Relaxed crystal structures

Ta8Ge (I4/mmm), relaxed in r2SCAN:
{"group": "I4/mmm", "cell": {"a": 9.639, "c": 3.43}, "sites": [["Ta", "8h", 0.3364, 0.3364, 0], ["Ta", "8i", 0.3311, 0, 0], ["Ge", "2a", 0, 0, 0]]}

Ta8Ge (R-3), relaxed in r2SCAN:
{"group": "R-3", "cell": {"a": 8.073, "c": 8.492}, "sites": [["Ge", "3a", 0, 0, 0], ["Ta", "6c", 0, 0, 0.3301], ["Ta", "18f", 0.3328, -0.0034, 0.1113]]}

W8Ge (R-3), relaxed in r2SCAN:
{"group": "R-3", "cell": {"a": 7.745, "c": 8.163}, "sites": [["Ge", "3a", 0, 0, 0], ["W", "6c", 0, 0, 0.3351], ["W", "18f", 0.3375, 0.003, 0.1119]]}

Ta2Be3Ge (P63/mmc), relaxed in r2SCAN:
{"group": "P6_3/mmc", "cell": {"a": 4.668, "c": 7.772}, "sites": [["Ta", "4f", "1/3", "2/3", 0.0662], ["Ge", "2a", 0, 0, 0], ["Be", "6h", 0.8218, 0.6436, 0.25]]}

Ta2Cr3Ge (P63/mmc), relaxed in r2SCAN:
{"group": "P6_3/mmc", "cell": {"a": 4.862, "c": 8.145}, "sites": [["Ta", "4f", "1/3", "2/3", 0.0667], ["Ge", "2a", 0, 0, 0], ["Cr", "6h", 0.8251, 0.6502, 0.25]]}

Ti2Cr3Ge (P63/mmc), relaxed in r2SCAN:
{"group": "P6_3/mmc", "cell": {"a": 4.885, "c": 8.069}, "sites": [["Ti", "4f", "1/3", "2/3", 0.0645], ["Ge", "2a", 0, 0, 0], ["Cr", "6h", 0.8237, 0.6474, 0.25]]}

W2Mn3Ge (P63/mmc), relaxed in r2SCAN:
{"group": "P6_3/mmc", "cell": {"a": 4.829, "c": 7.9}, "sites": [["W", "4f", "1/3", "2/3", 0.0704], ["Ge", "2a", 0, 0, 0], ["Mn", "6h", 0.8266, 0.6532, 0.25]]}

W2Co3Ge (P63/mmc), relaxed in r2SCAN:
{"group": "P6_3/mmc", "cell": {"a": 4.78, "c": 7.464}, "sites": [["W", "4f", "1/3", "2/3", 0.0652], ["Ge", "2a", 0, 0, 0], ["Co", "6h", 0.8276, 0.6552, 0.25]]}

Ta2Cr3Ge (R-3m), relaxed in r2SCAN:
{"group": "R-3m", "cell": {"a": 4.844, "c": 12.321}, "sites": [["Ta", "6c", 0, 0, 0.378], ["Ge", "3a", 0, 0, 0], ["Cr", "9d", 0.5, 0, 0.5]]}

Ta2Cr3Ge (Cmcm), relaxed in r2SCAN:
{"group": "Cmcm", "cell": {"a": 4.835, "b": 8.679, "c": 7.965}, "sites": [["Ta", "8f", 0, 0.3348, 0.0601], ["Cr", "4a", 0, 0, 0], ["Ge", "4c", 0, 0.8242, 0.25], ["Cr", "8g", 0.2495, 0.5789, 0.25]]}
